Relaxed structures: Cmc21 Rb2S3(010) on Cm AlGa3N4(010) [wurtzite (11-20)]

2 cells of Rb2S3(010) on 2 of AlGa3N4(010), with [101] along [101]; the film is strained by +2.8% and −4.0% in the plane and +0.6% along its normal. The learned potential PET-MAD placed the film on the substrate, for up to three pairs of terminations. DFT then relaxed up to 6 Å on each side of the interface, with the rest of the substrate held and the rest of the film rigid, and the same atoms of each slab alone.

The interface (24 Al, 72 Ga, 96 N, 32 Rb and 48 S atoms), relaxed in r2SCAN+rVV10:
272
Lattice="0.0009 10.2742 0 -10.9508 0 0 0 0 53.76" pbc="T T F"
N -10.074 0.645 7.427
N -4.598 0.645 7.427
N -8.195 3.216 7.535
N -2.72 3.216 7.535
N -10.047 5.853 7.469
N -4.572 5.853 7.469
N -8.239 8.364 7.483
N -2.763 8.364 7.483
Ga -9.868 2.449 7.692
Ga -4.393 2.449 7.692
Ga -8.413 5.029 7.677
Ga -2.938 5.029 7.677
Al -9.858 7.612 7.71
Al -4.383 7.612 7.71
Ga -8.393 10.172 7.679
Ga -2.918 10.172 7.679
Ga -5.501 0.002 8.996
Ga -0.025 0.002 8.996
N -7.305 0.691 9.036
N -1.829 0.691 9.036
Al -7.286 2.589 9.028
Al -1.81 2.589 9.028
N -5.515 3.203 9.046
N -0.04 3.203 9.046
Ga -5.489 5.155 8.996
Ga -0.014 5.155 8.996
N -7.301 5.781 9.038
N -1.826 5.781 9.038
Ga -7.281 7.72 9.007
Ga -1.806 7.72 9.007
N -10.914 8.324 9.061
N -5.439 8.324 9.061
N -10.051 0.633 10.616
N -4.576 0.633 10.616
N -8.167 3.173 10.635
N -2.692 3.173 10.635
Ga -8.22 5.136 10.647
Ga -2.744 5.136 10.647
N -10.042 5.814 10.621
N -4.567 5.814 10.621
N -8.237 8.336 10.629
N -2.762 8.336 10.629
Ga -8.213 0.014 10.653
Ga -2.738 0.014 10.653
Ga -10.031 2.582 10.653
Ga -4.556 2.582 10.653
Al -10.029 7.716 10.653
Al -4.553 7.716 10.653
N -7.292 0.689 12.21
N -1.817 0.689 12.21
Al -7.297 2.587 12.21
Al -1.822 2.587 12.21
N -5.51 3.205 12.21
N -0.035 3.205 12.21
Ga -10.941 5.158 12.21
Ga -5.465 5.158 12.21
N -7.299 5.774 12.21
N -1.823 5.774 12.21
Ga -7.298 7.718 12.21
Ga -1.823 7.718 12.21
N -10.909 8.312 12.21
N -5.434 8.312 12.21
Ga -5.475 10.273 12.21
Ga 0.001 10.273 12.21
Ga -8.204 0.021 13.791
Ga -2.728 0.021 13.791
N -10.037 0.637 13.791
N -4.562 0.637 13.791
Ga -10.037 2.581 13.791
Ga -4.561 2.581 13.791
N -8.172 3.175 13.791
N -2.697 3.175 13.791
Ga -8.213 5.136 13.791
Ga -2.737 5.136 13.791
N -10.03 5.827 13.791
N -4.554 5.827 13.791
Al -10.035 7.724 13.791
Al -4.559 7.724 13.791
N -8.247 8.342 13.791
N -2.772 8.342 13.791
N -7.292 0.689 15.371
N -1.817 0.689 15.371
Al -7.297 2.587 15.371
Al -1.822 2.587 15.371
N -5.51 3.205 15.371
N -0.035 3.205 15.371
Ga -10.941 5.158 15.371
Ga -5.465 5.158 15.371
N -7.299 5.774 15.371
N -1.823 5.774 15.371
Ga -7.298 7.718 15.371
Ga -1.823 7.718 15.371
N -10.909 8.312 15.371
N -5.434 8.312 15.371
Ga -5.475 10.273 15.371
Ga 0.001 10.273 15.371
Ga -8.204 0.021 16.952
Ga -2.728 0.021 16.952
N -10.037 0.637 16.952
N -4.562 0.637 16.952
Ga -10.037 2.581 16.952
Ga -4.561 2.581 16.952
N -8.172 3.175 16.952
N -2.697 3.175 16.952
Ga -8.213 5.136 16.952
Ga -2.737 5.136 16.952
N -10.03 5.827 16.952
N -4.554 5.827 16.952
Al -10.035 7.724 16.952
Al -4.559 7.724 16.952
N -8.247 8.342 16.952
N -2.772 8.342 16.952
N -7.292 0.689 18.533
N -1.817 0.689 18.533
Al -7.297 2.587 18.533
Al -1.822 2.587 18.533
N -5.51 3.205 18.533
N -0.035 3.205 18.533
Ga -10.941 5.158 18.533
Ga -5.465 5.158 18.533
N -7.299 5.774 18.533
N -1.823 5.774 18.533
Ga -7.298 7.718 18.533
Ga -1.823 7.718 18.533
N -10.909 8.312 18.533
N -5.434 8.312 18.533
Ga -5.475 10.273 18.533
Ga 0.001 10.273 18.533
Ga -8.204 0.026 20.114
Ga -2.719 0.015 20.116
N -10.036 0.636 20.115
N -4.551 0.645 20.099
Ga -10.03 2.579 20.114
Ga -4.564 2.587 20.103
N -8.172 3.174 20.127
N -2.703 3.181 20.096
Ga -8.205 5.131 20.118
Ga -2.735 5.142 20.115
N -10.021 5.83 20.103
N -4.553 5.821 20.115
Al -10.039 7.73 20.107
Al -4.549 7.721 20.109
N -8.248 8.347 20.101
N -2.763 8.34 20.128
Ga -10.943 5.148 21.648
Ga -5.478 10.267 21.645
Ga -10.95 0.014 21.698
N -7.294 0.683 21.687
N -1.815 0.68 21.691
Al -7.309 2.581 21.727
Al -1.81 2.583 21.651
N -5.526 3.216 21.68
N -0.012 3.2 21.7
Ga -5.47 5.169 21.691
N -7.302 5.769 21.698
N -1.822 5.777 21.688
Ga -7.288 7.714 21.656
Ga -1.835 7.717 21.734
N -10.929 8.324 21.682
N -5.421 8.31 21.684
N -4.516 0.65 23.227
Ga -4.551 2.572 23.198
N -2.743 3.212 23.183
N -9.991 5.832 23.243
Al -10.031 7.716 23.21
N -8.287 8.371 23.205
Ga -8.204 0.047 23.317
N -10.03 0.651 23.297
Ga -10.009 2.591 23.345
Ga -8.189 5.112 23.328
Ga -2.736 5.17 23.31
N -4.549 5.833 23.286
Al -4.539 7.731 23.308
Ga -2.702 10.273 23.321
N -8.139 3.164 23.358
N -2.746 8.33 23.362
Ga -0.159 5.035 24.54
Ga -5.631 10.15 24.536
Al -1.768 2.551 24.602
Ga -7.243 7.659 24.616
Ga -0.105 0.093 24.815
N -7.239 0.67 24.83
N -1.836 0.766 24.825
N -5.477 3.214 24.815
N -0.1 3.227 24.831
Ga -5.55 5.239 24.81
N -10.935 8.342 24.782
N -5.513 8.336 24.782
N -7.315 5.827 24.855
N -1.804 5.752 24.861
Al -7.325 2.495 25.01
Ga -1.916 7.633 25.048
S -4.433 3.022 26.167
S -9.945 8.141 26.168
S -4.484 4.993 26.9
S -9.987 10.115 26.898
S -7.99 2.897 27.079
S -2.535 8.046 27.132
Rb -2.551 0.78 27.593
Rb -8.037 5.903 27.592
Rb -6.887 10.205 27.731
Rb -1.385 5.082 27.754
Rb -9.935 2.274 29.455
Rb -4.484 7.407 29.477
Rb -5.757 3.416 29.574
Rb -0.273 8.558 29.592
S -2.326 2.759 30.243
S -7.804 7.897 30.246
S -4.654 0.366 30.29
S -10.125 5.501 30.297
S -2.658 0.763 30.768
S -8.129 5.9 30.772
S -8.188 0.668 31.689
S -2.713 5.805 31.689
S -10.207 0.327 32.128
S -7.826 2.679 32.115
S -4.731 5.464 32.128
S -2.35 7.817 32.115
Rb -0.202 3.477 32.717
Rb -5.677 8.614 32.717
Rb -4.423 2.301 33.06
Rb -9.898 7.438 33.06
Rb -7.161 4.871 34.56
Rb -1.685 10.008 34.56
Rb -8.417 0.908 34.904
Rb -2.941 6.045 34.904
S -5.088 0.112 35.508
S -1.991 2.897 35.492
S -10.563 5.25 35.508
S -7.466 8.034 35.492
S -10.93 3.248 35.942
S -5.455 8.385 35.942
S -5.457 3.247 36.895
S -10.931 8.384 36.895
S -10.564 0.111 37.33
S -7.469 2.896 37.343
S -5.088 5.248 37.33
S -1.993 8.033 37.343
Rb -2.94 0.909 37.933
Rb -8.415 6.046 37.933
Rb -1.685 4.87 38.275
Rb -7.16 10.007 38.275
Rb -9.899 2.303 39.775
Rb -4.423 7.44 39.775
Rb -5.679 3.476 40.12
Rb -0.203 8.614 40.12
S -4.729 0.329 40.707
S -2.35 2.681 40.724
S -10.204 5.466 40.707
S -7.825 7.818 40.724
S -2.718 0.679 41.157
S -8.193 5.816 41.157
S -8.254 0.691 42.213
S -2.778 5.829 42.213
S -7.821 2.687 42.638
S -2.345 7.824 42.638
S -10.272 0.366 42.67
S -4.796 5.503 42.67
Rb -0.251 3.526 43.129
Rb -5.726 8.664 43.129
Rb -4.439 2.316 43.382
Rb -9.914 7.453 43.382
Rb -7.377 5.05 44.879
Rb -1.901 10.187 44.879
Rb -8.37 0.965 45.513
Rb -2.894 6.103 45.513
S -5.11 0.168 45.809
S -2.13 2.974 45.808
S -10.585 5.305 45.809
S -7.604 8.111 45.808
S -0.164 3.369 46.344
S -5.639 8.506 46.344

The strained slab of Cmc21 Rb2S3(010) alone (32 Rb and 48 S atoms), relaxed in r2SCAN+rVV10:
80
Lattice="0.0009 10.2742 0 -10.9508 0 0 0 0 33.6" pbc="T T F"
S -5.661 3.397 6.868
S -0.181 8.545 6.868
S -10.578 0.19 7.472
S -7.612 2.974 7.487
S -5.09 5.314 7.466
S -2.131 8.105 7.481
Rb -2.885 0.953 7.678
Rb -8.345 6.098 7.679
Rb -1.862 5.017 8.266
Rb -7.35 10.166 8.29
Rb -9.896 2.323 9.821
Rb -4.414 7.455 9.816
Rb -5.698 3.504 10.082
Rb -0.225 8.642 10.081
S -4.778 0.363 10.57
S -2.336 2.68 10.591
S -10.254 5.503 10.569
S -7.809 7.815 10.591
S -2.758 0.681 11.016
S -8.235 5.817 11.016
S -8.184 0.671 12.064
S -2.708 5.808 12.066
S -10.201 0.33 12.509
S -7.82 2.682 12.496
S -4.725 5.467 12.509
S -2.344 7.819 12.496
Rb -0.196 3.48 13.098
Rb -5.671 8.617 13.098
Rb -4.416 2.304 13.441
Rb -9.891 7.441 13.441
Rb -7.155 4.874 14.941
Rb -1.679 10.011 14.941
Rb -8.41 0.91 15.286
Rb -2.934 6.048 15.286
S -5.082 0.115 15.889
S -1.985 2.9 15.873
S -10.557 5.252 15.889
S -7.459 8.037 15.873
S -10.924 3.25 16.323
S -5.448 8.387 16.323
S -5.45 3.25 17.276
S -10.925 8.387 17.276
S -10.558 0.114 17.712
S -7.463 2.898 17.724
S -5.082 5.251 17.712
S -1.987 8.035 17.724
Rb -2.934 0.911 18.314
Rb -8.409 6.048 18.314
Rb -1.679 4.872 18.656
Rb -7.153 10.009 18.656
Rb -9.892 2.305 20.156
Rb -4.417 7.442 20.156
Rb -5.672 3.479 20.501
Rb -0.196 8.616 20.501
S -4.722 0.331 21.088
S -2.344 2.683 21.105
S -10.197 5.468 21.088
S -7.819 7.821 21.105
S -2.711 0.682 21.538
S -8.186 5.819 21.538
S -8.247 0.694 22.595
S -2.771 5.831 22.595
S -7.815 2.69 23.019
S -2.339 7.827 23.019
S -10.265 0.368 23.051
S -4.79 5.506 23.051
Rb -0.244 3.529 23.511
Rb -5.719 8.666 23.511
Rb -4.433 2.319 23.763
Rb -9.908 7.456 23.763
Rb -7.37 5.052 25.26
Rb -1.894 10.19 25.26
Rb -8.363 0.968 25.894
Rb -2.888 6.105 25.894
S -5.103 0.171 26.19
S -2.123 2.977 26.189
S -10.578 5.308 26.19
S -7.598 8.114 26.189
S -0.157 3.372 26.725
S -5.632 8.509 26.725

The interface (24 Al, 72 Ga, 96 N, 32 Rb and 48 S atoms), relaxed in r2SCAN+rVV10:
272
Lattice="0.0009 10.2742 0 -10.9508 0 0 0 0 51.84" pbc="T T F"
N -10.074 0.645 6.59
N -4.598 0.645 6.59
N -10.047 5.853 6.632
N -4.572 5.853 6.632
N -8.239 8.364 6.646
N -2.763 8.364 6.646
N -8.195 3.216 6.698
N -2.72 3.216 6.698
Ga -8.413 5.029 6.839
Ga -2.938 5.029 6.839
Ga -8.393 10.172 6.842
Ga -2.918 10.172 6.842
Ga -9.868 2.449 6.854
Ga -4.393 2.449 6.854
Al -9.858 7.612 6.873
Al -4.383 7.612 6.873
Ga -5.501 0.002 8.159
Ga -0.025 0.002 8.159
N -7.305 0.691 8.199
N -1.829 0.691 8.199
Al -7.286 2.589 8.191
Al -1.81 2.589 8.191
N -5.515 3.203 8.209
N -0.04 3.203 8.209
Ga -5.489 5.155 8.159
Ga -0.014 5.155 8.159
N -7.301 5.781 8.2
N -1.826 5.781 8.2
Ga -7.281 7.72 8.17
Ga -1.806 7.72 8.17
N -10.914 8.324 8.223
N -5.439 8.324 8.223
Ga -8.213 0.014 9.816
Ga -2.738 0.014 9.816
N -10.051 0.633 9.779
N -4.576 0.633 9.779
Ga -10.031 2.582 9.816
Ga -4.556 2.582 9.816
N -8.167 3.173 9.797
N -2.692 3.173 9.797
Ga -8.22 5.136 9.81
Ga -2.744 5.136 9.81
N -10.042 5.814 9.784
N -4.567 5.814 9.784
Al -10.029 7.716 9.816
Al -4.553 7.716 9.816
N -8.237 8.336 9.792
N -2.762 8.336 9.792
N -7.292 0.689 11.373
N -1.817 0.689 11.373
Al -7.297 2.587 11.373
Al -1.822 2.587 11.373
N -5.51 3.205 11.373
N -0.035 3.205 11.373
Ga -10.941 5.158 11.373
Ga -5.465 5.158 11.373
N -7.299 5.774 11.373
N -1.823 5.774 11.373
Ga -7.298 7.718 11.373
Ga -1.823 7.718 11.373
N -10.909 8.312 11.373
N -5.434 8.312 11.373
Ga -5.475 10.273 11.373
Ga 0.001 10.273 11.373
Ga -8.204 0.021 12.953
Ga -2.728 0.021 12.953
N -10.037 0.637 12.953
N -4.562 0.637 12.953
Ga -10.037 2.581 12.953
Ga -4.561 2.581 12.953
N -8.172 3.175 12.953
N -2.697 3.175 12.953
Ga -8.213 5.136 12.953
Ga -2.737 5.136 12.953
N -10.03 5.827 12.953
N -4.554 5.827 12.953
Al -10.035 7.724 12.953
Al -4.559 7.724 12.953
N -8.247 8.342 12.953
N -2.772 8.342 12.953
N -7.292 0.689 14.534
N -1.817 0.689 14.534
Al -7.297 2.587 14.534
Al -1.822 2.587 14.534
N -5.51 3.205 14.534
N -0.035 3.205 14.534
Ga -10.941 5.158 14.534
Ga -5.465 5.158 14.534
N -7.299 5.774 14.534
N -1.823 5.774 14.534
Ga -7.298 7.718 14.534
Ga -1.823 7.718 14.534
N -10.909 8.312 14.534
N -5.434 8.312 14.534
Ga -5.475 10.273 14.534
Ga 0.001 10.273 14.534
Ga -8.204 0.021 16.115
Ga -2.728 0.021 16.115
N -10.037 0.637 16.115
N -4.562 0.637 16.115
Ga -10.037 2.581 16.115
Ga -4.561 2.581 16.115
N -8.172 3.175 16.115
N -2.697 3.175 16.115
Ga -8.213 5.136 16.115
Ga -2.737 5.136 16.115
N -10.03 5.827 16.115
N -4.554 5.827 16.115
Al -10.035 7.724 16.115
Al -4.559 7.724 16.115
N -8.247 8.342 16.115
N -2.772 8.342 16.115
N -7.292 0.689 17.695
N -1.817 0.689 17.695
Al -7.297 2.587 17.695
Al -1.822 2.587 17.695
N -5.51 3.205 17.695
N -0.035 3.205 17.695
Ga -10.941 5.158 17.695
Ga -5.465 5.158 17.695
N -7.299 5.774 17.695
N -1.823 5.774 17.695
Ga -7.298 7.718 17.695
Ga -1.823 7.718 17.695
N -10.909 8.312 17.695
N -5.434 8.312 17.695
Ga -5.475 10.273 17.695
Ga 0.001 10.273 17.695
N -8.188 3.188 19.243
Ga -8.207 0.016 19.279
Ga -2.72 0.033 19.285
N -10.041 0.633 19.29
N -4.553 0.646 19.261
Ga -10.044 2.575 19.27
Ga -4.554 2.589 19.271
N -2.695 3.175 19.285
Ga -8.205 5.149 19.285
Ga -2.74 5.132 19.282
N -10.024 5.831 19.263
N -4.557 5.817 19.291
Al -10.026 7.731 19.27
Al -4.564 7.717 19.269
N -8.238 8.341 19.288
N -2.778 8.352 19.255
Ga -5.472 0 20.813
Al -7.3 2.588 20.776
N -5.503 3.201 20.845
N -0.028 3.206 20.841
Ga -10.941 5.155 20.811
Ga -1.82 7.719 20.793
N -10.905 8.313 20.84
N -5.436 8.314 20.833
Ga -0.004 0 20.884
N -7.301 0.682 20.862
N -1.818 0.689 20.867
Al -1.814 2.589 20.874
Ga -5.473 5.154 20.883
N -7.301 5.78 20.871
N -1.836 5.771 20.87
Ga -7.293 7.723 20.882
N -8.205 3.207 22.347
N -4.536 0.659 22.407
Ga -10.045 2.566 22.448
N -10.007 5.838 22.407
Al -10 7.741 22.444
Al -4.583 7.711 22.437
N -2.814 8.372 22.379
Ga -8.248 0.005 22.488
Ga -2.701 0.053 22.506
N -10.052 0.636 22.5
Ga -4.511 2.602 22.456
N -2.672 3.18 22.487
Ga -2.783 5.129 22.494
Ga -8.183 5.168 22.506
N -4.577 5.818 22.504
N -8.226 8.336 22.5
Al -7.056 2.474 23.551
Ga -1.62 7.609 23.596
Ga -0.194 5.025 23.681
Ga -5.69 10.149 23.686
N -10.93 8.335 23.927
N -5.478 8.355 23.926
N -7.289 0.758 23.99
Al -1.732 2.514 24.042
N -5.497 3.209 23.968
N -0.025 3.233 23.973
N -1.829 5.834 24.025
N -1.823 0.684 24.071
Ga -5.559 5.08 24.058
N -7.335 5.742 24.114
Ga -7.237 7.627 24.076
Ga -0.091 10.212 24.053
Rb -9.154 3.23 26.086
Rb -3.708 8.357 26.093
S -2.423 2.883 26.355
S -7.865 8.057 26.432
S -10.349 0.163 26.467
Rb -5.52 1.891 26.481
S -4.87 5.298 26.474
Rb -0.027 7.033 26.464
S -2.885 4.828 26.952
S -8.36 10.005 26.964
S -7.968 4.917 28.479
S -2.49 10.046 28.472
S -4.506 0.028 28.969
S -7.462 2.95 28.966
S -9.986 5.168 28.962
S -1.981 8.08 28.96
Rb -10.923 1.996 29.279
Rb -5.444 7.133 29.287
Rb -4.09 3.271 29.68
Rb -9.563 8.411 29.67
Rb -6.865 0.702 31.279
Rb -1.389 5.839 31.279
Rb -8.12 4.665 31.623
Rb -2.644 9.803 31.623
S -10.268 0.324 32.227
S -1.695 2.676 32.211
S -4.792 5.461 32.227
S -7.17 7.813 32.211
S -10.634 2.325 32.661
S -5.158 7.463 32.661
S -5.16 2.326 33.614
S -10.635 7.463 33.614
S -4.793 0.325 34.05
S -10.268 5.462 34.05
S -7.173 2.678 34.062
S -1.697 7.815 34.062
Rb -2.644 4.665 34.652
Rb -8.119 9.802 34.652
Rb -1.389 0.704 34.994
Rb -6.864 5.841 34.994
Rb -9.603 3.271 36.494
Rb -4.127 8.408 36.494
Rb -5.383 2.097 36.839
Rb -10.858 7.234 36.839
S -9.908 0.108 37.426
S -2.054 2.892 37.443
S -4.432 5.245 37.426
S -7.529 8.03 37.443
S -2.421 4.894 37.876
S -7.896 10.031 37.876
S -7.898 4.895 38.83
S -2.422 10.032 38.83
S -4.436 0.109 39.278
S -7.53 2.894 39.265
S -9.911 5.246 39.278
S -2.054 8.031 39.265
Rb -10.857 2.096 39.867
Rb -5.381 7.233 39.867
Rb -4.127 3.272 40.21
Rb -9.602 8.409 40.21
Rb -6.8 0.738 41.722
Rb -1.324 5.875 41.722
Rb -8.163 4.608 42.035
Rb -2.687 9.745 42.035
S -1.739 2.676 42.636
S -7.214 7.813 42.636
S -10.251 0.347 42.69
S -4.775 5.484 42.69
S -10.673 2.35 43.112
S -5.197 7.487 43.112
S -5.127 2.318 44.108
S -10.602 7.455 44.108
S -4.765 0.313 44.536
S -7.141 2.676 44.529
S -10.24 5.45 44.536
S -1.665 7.814 44.529
Rb -2.553 4.752 45.047
Rb -8.028 9.889 45.047
Rb -1.543 0.643 45.245
Rb -7.018 5.78 45.245

The strained slab of Cmc21 Rb2S3(010) alone (32 Rb and 48 S atoms), relaxed in r2SCAN+rVV10:
80
Lattice="0.0009 10.2742 0 -10.9508 0 0 0 0 33.6" pbc="T T F"
Rb -9.745 3.214 7.324
Rb -4.267 8.349 7.324
Rb -5.282 2.175 7.502
Rb -10.756 7.312 7.502
S -9.865 0.095 8.009
S -2.021 2.871 8.014
S -4.389 5.232 8.013
S -7.496 8.009 8.013
S -2.367 4.889 8.427
S -7.842 10.027 8.424
S -7.916 4.932 9.456
S -2.439 10.069 9.456
S -4.466 0.103 9.922
S -7.503 2.918 9.863
S -9.941 5.241 9.923
S -2.025 8.056 9.863
Rb -10.881 2.029 10.503
Rb -5.406 7.167 10.503
Rb -4.028 3.308 10.799
Rb -9.503 8.447 10.797
Rb -6.851 0.698 12.337
Rb -1.375 5.835 12.337
Rb -8.106 4.661 12.681
Rb -2.63 9.798 12.681
S -10.253 0.319 13.285
S -1.68 2.672 13.268
S -4.777 5.457 13.285
S -7.155 7.809 13.268
S -10.62 2.321 13.719
S -5.144 7.458 13.719
S -5.146 2.322 14.672
S -10.621 7.459 14.672
S -4.778 0.321 15.107
S -7.159 2.673 15.12
S -10.253 5.458 15.107
S -1.683 7.81 15.12
Rb -2.629 4.66 15.71
Rb -8.104 9.797 15.71
Rb -1.375 0.699 16.052
Rb -6.85 5.837 16.052
Rb -9.588 3.266 17.552
Rb -4.112 8.403 17.552
Rb -5.368 2.092 17.897
Rb -10.843 7.23 17.897
S -9.894 0.103 18.484
S -2.04 2.888 18.5
S -4.418 5.24 18.484
S -7.515 8.025 18.5
S -2.406 4.89 18.934
S -7.881 10.027 18.934
S -7.883 4.89 19.888
S -2.408 10.027 19.888
S -4.421 0.105 20.336
S -7.516 2.889 20.323
S -9.896 5.242 20.336
S -2.04 8.027 20.323
Rb -10.843 2.092 20.925
Rb -5.367 7.229 20.925
Rb -4.112 3.268 21.268
Rb -9.587 8.405 21.268
Rb -6.785 0.734 22.78
Rb -1.31 5.871 22.78
Rb -8.148 4.603 23.093
Rb -2.673 9.74 23.093
S -10.237 0.343 23.748
S -1.725 2.672 23.694
S -4.761 5.48 23.748
S -7.199 7.809 23.694
S -10.659 2.346 24.17
S -5.183 7.483 24.17
S -5.113 2.313 25.166
S -10.588 7.45 25.166
S -4.751 0.308 25.594
S -7.126 2.672 25.587
S -10.226 5.446 25.594
S -1.65 7.809 25.587
Rb -2.539 4.747 26.105
Rb -8.014 9.884 26.105
Rb -1.529 0.639 26.303
Rb -7.004 5.776 26.303
